Relaxed point defects in Cd4SeS3 (Pmn21)

Each is one defect in a periodic cell, named by the atoms that it adds and removes. Nearby atoms may have rearranged, and its site needn't be the most stable one. Unless it was free, the lattice is the bulk crystal's, which may come from another functional.

One interstitial Cl atom (Cd32ClS24Se8, net moment 1 μB), relaxed in r2SCAN+rVV10 with the lattice free:
65
Lattice="8.3894 7.2334 -6.8523 16.7788 14.5111 0.0469 0 -14.4669 13.7046" pbc="T T T"
Cd 14.592 9.841 -3.574
Cd 8.469 6.012 -3.509
Cd 16.753 13.215 -3.501
Cd 23.016 16.884 -3.509
S 6.358 4.789 -2.816
S 12.586 8.531 -2.697
S 18.887 12.104 -2.66
S 10.531 4.838 -2.623
S 20.975 15.74 -2.561
S 14.813 12.073 -2.358
Cd 6.422 4.727 -0.263
Cd 12.586 8.551 -0.166
Cd 10.427 4.851 -0.078
Cd 18.815 12.134 -0.126
Cd 8.449 1.168 -0.048
Cd 4.197 1.333 -0.049
Cd 16.812 8.431 -0.005
Cd 14.781 12.015 0.179
S 6.381 2.393 0.721
S 10.483 2.453 0.753
S 8.334 6.011 0.798
Se 12.586 6.082 0.795
S 14.689 9.583 0.814
S 18.836 9.76 0.805
Se 20.975 13.327 0.813
S 16.821 13.313 0.861
Cd 8.314 -1.221 3.343
Cd 10.485 2.491 3.291
Cd 14.687 2.491 3.291
Cd 4.197 -1.13 3.419
Cd 16.808 5.982 3.351
Cd 12.586 6.115 3.447
Cd 18.935 9.752 3.353
Cd 23.016 9.752 3.353
S 10.425 -2.445 4.036
S 12.586 1.354 4.134
S 6.251 -2.395 4.229
Se 8.346 1.264 4.205
S 14.674 4.871 4.192
Se 16.811 8.469 4.212
S 20.975 8.508 4.238
S 18.749 4.839 4.495
Cd 10.361 -2.507 6.589
Se 12.586 -0.977 6.651
Cd 12.586 1.653 6.69
Cd 14.746 4.9 6.727
Cd 8.334 -6.065 6.804
Cd 4.197 -5.91 6.764
Cd 6.356 -2.382 6.775
Cd 16.75 1.197 6.847
Cd 18.78 4.781 7.031
S 6.299 -4.781 7.605
S 10.402 -4.841 7.574
S 8.448 -1.223 7.65
S 18.872 2.349 7.666
S 14.725 2.527 7.658
S 16.741 6.08 7.713
Se 20.975 6.1 7.726
Cl 12.586 -2.695 8.859
Cd 10.58 -4.626 10.13
Cd 18.935 2.417 10.195
Cd 4.197 -8.384 10.389
Cd 12.586 -1.226 10.964
Se 8.437 -5.97 11.057
Se 16.751 1.235 11.064
